Relaxed surfaces of FeCo3Ni3 (R3m)

Miller indices refer to the conventional cell with roughly a = 2.5 Å, c = 42.6 Å. A slab's termination, or an adsorbate's site, needn't be the most stable one. Unless it was free, the lattice is the bulk crystal's, which may come from another functional.

A (0001) slab (3 Co, 1 Fe and 3 Ni atoms, net moment 10.5 μB), relaxed in r2SCAN with the first 3 atoms held:
7
Lattice="2.4781 0 0 -1.2391 2.1461 0 0 0 26.3546" pbc="T T F"
Co 1.239 0.715 11.224
Co 0 0 13.241
Co 0 1.431 15.264
Ni 0 0 7.101
Fe 0 1.431 9.101
Ni 1.239 0.715 17.271
Ni 0 0 19.26

A (0001) slab (3 Co, 1 Fe and 3 Ni atoms, net moment 10.5 μB), relaxed in r2SCAN with the first 3 atoms held:
7
Lattice="2.4781 0 0 -1.2391 2.1461 0 0 0 26.3697" pbc="T T F"
Fe 1.239 0.715 11.132
Co 0 0 13.25
Co 0 1.431 15.267
Ni 0 0 7.091
Ni 0 1.431 9.096
Co 1.239 0.715 17.298
Ni 0 0 19.279

A (10-17) slab (18 Co, 6 Fe and 18 Ni atoms, net moment 63.6 μB), relaxed in r2SCAN with the first 14 atoms held:
42
Lattice="2.4781 0 0 -1.2391 15.0954 0 0 0 24.2913" pbc="T T F"
Co 0 0.067 11.119
Co 1.239 2.207 11.125
Co 0 4.353 11.129
Ni 1.239 6.486 11.137
Ni 0 8.621 11.145
Ni 1.239 10.769 11.147
Fe 0 12.928 11.147
Co 1.239 0.779 13.144
Co 0 2.919 13.15
Co 1.239 5.065 13.153
Ni 0 7.198 13.162
Ni 1.239 9.333 13.169
Ni 0 11.481 13.172
Fe 1.239 13.64 13.171
Fe 0 11.424 6.938
Co 0 2.91 7.146
Ni 1.239 5.063 7.143
Co 1.239 0.744 7.151
Ni 0 7.197 7.152
Ni 1.239 9.316 7.166
Co 1.239 13.66 7.153
Fe 1.239 12.199 9.034
Co 0 1.493 9.09
Co 1.239 3.627 9.086
Ni 0 5.764 9.129
Ni 1.239 7.905 9.136
Ni 0 10.07 9.115
Co 0 14.468 9.12
Co 0.001 1.485 15.166
Co 1.239 3.616 15.171
Co 0 5.752 15.21
Ni 1.239 7.89 15.172
Ni 0 10.045 15.178
Ni 1.239 12.224 15.182
Fe 0 14.396 15.305
Co 1.239 2.141 17.126
Co 0 4.289 17.134
Co 1.239 6.463 17.136
Ni 0 8.602 17.14
Ni 1.239 10.735 17.157
Ni 0 12.878 17.182
Fe 1.239 15.07 17.419

A (10-14) slab (15 Co, 5 Fe and 15 Ni atoms, net moment 53.1 μB), relaxed in r2SCAN with the first 13 atoms held:
35
Lattice="2.4781 0 0 0 14.5253 0 0 0 24.3581" pbc="T T F"
Co 1.239 6.426 10.365
Ni 0 8.538 10.671
Ni 1.239 10.65 10.976
Ni 0 12.777 11.278
Fe 1.239 0.39 11.578
Co 0 2.607 11.863
Co 1.239 4.725 12.167
Co 0 6.849 12.469
Ni 1.239 8.961 12.775
Ni 0 11.073 13.08
Ni 1.239 13.2 13.382
Fe 0 0.812 13.682
Co 1.239 3.029 13.967
Ni 0 11.962 7.18
Fe 1.239 14.032 7.233
Co 0 1.677 7.74
Co 1.239 3.832 8.034
Co 0 5.973 8.337
Ni 1.239 8.093 8.603
Ni 0 10.19 8.872
Ni 1.239 12.332 9.184
Fe 0 14.479 9.401
Co 1.239 2.199 9.793
Co 0 4.304 10.06
Co 0 5.128 14.265
Co 1.239 7.239 14.598
Ni 0 9.358 14.852
Ni 1.239 11.503 15.147
Ni 0 13.648 15.485
Fe 1.239 1.233 15.902
Co 0 3.411 16.006
Co 1.239 5.528 16.304
Co 0 7.665 16.603
Ni 1.239 9.774 16.902
Ni 0 11.84 17.14

A (1 0 -1 10) slab (18 Co, 6 Fe and 18 Ni atoms, net moment 63.7 μB), relaxed in r2SCAN with the first 16 atoms held:
42
Lattice="2.4781 0 0 0 15.9365 0 0 0 25.3763" pbc="T T F"
Ni 1.239 9.912 10.635
Ni 0 7.78 10.906
Ni 1.239 5.662 11.169
Co 0 3.545 11.432
Co 1.239 1.416 11.701
Co 0 15.229 11.967
Fe 1.239 13.016 12.278
Ni 0 10.875 12.553
Ni 1.239 8.744 12.823
Ni 0 6.626 13.087
Co 1.239 4.509 13.35
Co 0 2.379 13.619
Co 1.239 0.256 13.885
Fe 0 13.979 14.196
Ni 1.239 11.839 14.471
Ni 0 9.707 14.741
Ni 0 5.816 7.194
Ni 1.239 3.732 7.401
Co 0 1.601 7.669
Co 1.239 15.393 7.945
Co 0 13.236 8.223
Fe 1.239 11.002 8.295
Ni 0 8.948 8.764
Ni 1.239 6.851 8.982
Ni 0 4.689 9.288
Co 1.239 2.554 9.509
Co 0 0.443 9.774
Co 1.239 14.283 10.074
Fe 0 12.024 10.278
Ni 1.239 7.576 14.991
Co 0 5.47 15.295
Co 1.239 3.34 15.535
Co 0 1.234 15.803
Fe 1.239 14.991 16.154
Ni 0 12.775 16.408
Ni 1.239 10.635 16.623
Ni 0 8.531 16.863
Co 1.239 6.42 17.12
Co 0 4.29 17.393
Co 1.239 2.193 17.67
Fe 0 0.102 18.181
Ni 1.239 13.919 18.199
